Relaxed crystal structures

Li2Ni3MnO6 (C2), relaxed in r2SCAN+U:
{"group": "C2", "cell": {"a": 5.087, "b": 8.724, "c": 5.054, "beta": 110.16}, "sites": [["Li", "2a", 0, 0.1698, 0], ["Li", "2a", 0, 0.8334, 0], ["Ni", "2a", 0, 0.5009, 0], ["Ni", "2b", 0, 0.0029, 0.5], ["Ni", "2b", 0, 0.3351, 0.5], ["Mn", "2b", 0, 0.6719, 0.5], ["O", "4c", 0.2396, 0.8293, 0.7357], ["O", "4c", 0.2298, 0.5147, 0.7363], ["O", "4c", 0.2307, 0.6674, 0.2709]]}
